Relaxed point defects in SnKMgRbS4 (I222)

Each is one defect in a periodic cell, named by the atoms that it adds and removes. Nearby atoms may have rearranged, and its site needn't be the most stable one. Unless it was free, the lattice is the bulk crystal's, which may come from another functional.

Li in place of one Mg atom (K6LiMg5Rb6S24Sn6, charge +1), loosely relaxed in r2SCAN:
48
Lattice="-7.9325 7.9762 0 7.9325 7.9762 0 3.9662 3.9881 -9.9395" pbc="T T T"
Mg 0.042 7.956 -9.938
Sn 3.962 11.946 -9.937
K 7.765 12.046 -9.917
Rb 3.95 15.922 -9.921
Sn -3.667 12.006 -9.709
S -2.394 13.533 -8.469
S -1.263 9.208 -8.258
S 6.749 9.256 -8.305
S 2.665 10.688 -8.331
S 5.241 13.225 -8.331
S 1.289 14.677 -8.265
S 1.333 6.683 -8.2
S -4.659 10.766 -7.427
Li 3.945 5.04 -6.671
Rb -0.063 11.965 -6.653
Sn 0.01 7.968 -6.63
K 3.979 8.272 -6.626
Rb 7.98 11.935 -6.606
Mg 3.945 11.962 -6.614
K 3.952 15.661 -6.627
Sn -0.01 15.92 -6.629
S -3.297 10.783 -5.825
S -1.302 6.71 -5.034
S 6.612 6.668 -5.021
S 1.239 9.299 -5.025
S 5.257 10.691 -4.9
S 2.649 13.217 -4.882
S 1.211 17.148 -4.942
S 2.419 5.581 -4.843
Sn 3.668 4.062 -3.567
K -0.123 4.011 -3.326
Mg 0.064 7.904 -3.317
Rb -3.956 7.976 -3.346
Rb 4.021 7.981 -3.268
K 0.119 11.914 -3.3
Sn 3.963 11.954 -3.302
Mg -0.035 15.844 -3.189
S -2.674 12.991 -2.014
S 2.565 2.68 -1.926
S -2.664 5.256 -1.732
S 2.695 10.67 -1.697
S 1.309 6.674 -1.557
S -1.265 9.221 -1.626
S 1.356 14.616 -1.444
S 6.607 8.979 -1.278
Mg -4.016 11.83 -0.14
Rb -0.026 3.995 -0.033
K -3.835 7.909 -0.02

Li in place of one Mg atom (K16LiMg15Rb16S64Sn16, charge -1), relaxed in r2SCAN:
128
Lattice="15.865 0 0 0 -15.9524 0 7.9325 -7.9762 -13.2527" pbc="T T T"
Mg 11.881 -19.962 -13.235
Rb 23.793 -19.947 -13.248
Sn 15.864 -15.955 -13.246
Rb 7.937 -11.961 -13.248
Mg 19.849 -11.945 -13.235
Sn 7.932 -7.978 -13.223
K 11.869 -7.977 -13.249
Sn 15.865 -7.978 -13.247
K 19.863 -7.977 -13.249
S 17.158 -22.658 -11.654
S 9.259 -22.628 -11.736
S 22.506 -17.227 -11.656
S 9.222 -14.682 -11.658
S 14.571 -9.25 -11.652
S 22.471 -9.281 -11.733
S 21.094 -21.201 -11.556
S 14.578 -17.23 -11.648
S 17.15 -14.679 -11.65
S 10.634 -10.707 -11.556
S 13.197 -21.217 -11.52
S 10.609 -18.665 -11.521
S 18.529 -18.65 -11.54
S 13.2 -13.256 -11.541
S 21.122 -13.241 -11.521
S 18.535 -10.688 -11.52
K 7.931 -20.159 -9.939
Sn 11.91 -19.933 -9.931
K 15.864 -19.942 -9.938
Sn 19.819 -19.934 -9.95
Mg 7.932 -15.954 -9.938
Rb 11.898 -15.953 -9.938
Mg 15.864 -15.953 -9.937
Rb 19.831 -15.953 -9.939
Sn 11.908 -11.976 -9.95
K 15.864 -11.963 -9.939
Sn 19.819 -11.976 -9.931
K 7.933 -11.756 -9.939
Li 7.928 -7.984 -9.94
Rb 11.795 -7.978 -9.94
Mg 15.865 -7.976 -9.938
Rb 19.935 -7.976 -9.939
S 5.253 -18.669 -8.358
S 10.609 -13.24 -8.356
S 13.193 -10.693 -8.36
S 18.535 -5.263 -8.356
S 13.199 -18.652 -8.339
S 18.53 -13.255 -8.336
S 5.229 -10.709 -8.325
S 10.636 -5.246 -8.322
S 9.224 -17.227 -8.221
S 17.153 -17.229 -8.227
S 6.641 -14.678 -8.222
S 14.577 -14.675 -8.226
S 17.161 -9.25 -8.226
S 14.57 -6.703 -8.226
S 9.258 -9.28 -8.143
S 6.605 -6.676 -8.142
Sn 7.931 -7.979 -6.653
Mg 11.914 -19.928 -6.614
K 3.97 -15.963 -6.625
Sn 7.931 -15.953 -6.629
Sn 15.863 -15.954 -6.631
K 11.894 -15.943 -6.625
Rb 7.928 -11.961 -6.63
Rb 15.858 -11.962 -6.625
Mg 19.818 -11.977 -6.614
Mg 11.881 -11.944 -6.641
K 3.998 -7.977 -6.628
K 11.869 -7.978 -6.631
Sn 15.865 -7.977 -6.634
Mg 3.985 -4.009 -6.64
Rb 7.937 -3.994 -6.631
Rb 15.874 -3.992 -6.625
S 6.647 -17.231 -5.03
S 14.579 -17.225 -5.037
S 9.217 -14.675 -5.032
S 17.15 -14.682 -5.04
S 6.652 -9.259 -5.017
S 14.579 -9.249 -5.033
S 9.213 -6.698 -5.021
S 17.152 -6.706 -5.035
S 10.615 -18.659 -4.903
S 18.556 -18.674 -4.925
S 5.252 -13.247 -4.903
S 13.175 -13.232 -4.926
S 10.607 -10.687 -4.905
S 18.535 -10.693 -4.904
S 5.259 -5.267 -4.905
S 13.198 -5.26 -4.903
Rb 3.954 -15.963 -3.307
Mg 7.934 -15.953 -3.313
Mg 15.866 -15.953 -3.297
Rb 11.912 -15.944 -3.307
Sn 3.96 -11.969 -3.311
Sn 11.893 -11.965 -3.318
K 15.854 -11.99 -3.305
K 7.923 -11.942 -3.319
Rb 3.98 -7.986 -3.319
Mg 7.934 -7.977 -3.329
Rb 11.889 -7.969 -3.319
Mg 15.867 -7.977 -3.311
Sn 3.969 -3.992 -3.317
K 7.943 -4.012 -3.321
Sn 11.903 -3.988 -3.31
K 15.877 -3.964 -3.305
S 2.675 -13.244 -1.719
S 10.602 -13.238 -1.721
S 5.239 -10.702 -1.701
S 13.18 -10.687 -1.725
S 2.683 -5.27 -1.722
S 10.625 -5.255 -1.699
S 5.26 -2.72 -1.723
S 13.189 -2.713 -1.72
S 6.645 -14.681 -1.593
S 14.586 -14.675 -1.607
S 1.287 -9.256 -1.595
S 9.219 -9.248 -1.587
S 6.648 -6.706 -1.588
S 14.58 -6.697 -1.596
S 1.279 -1.28 -1.606
S 9.222 -1.273 -1.592
Rb 7.925 -11.969 0
Mg 11.884 -11.953 -0.01
Sn -0.001 -7.978 0.001
K 3.962 -7.987 0
K 11.903 -7.967 -0.001
Mg 3.98 -4.002 -0.01
Rb 7.94 -3.986 0
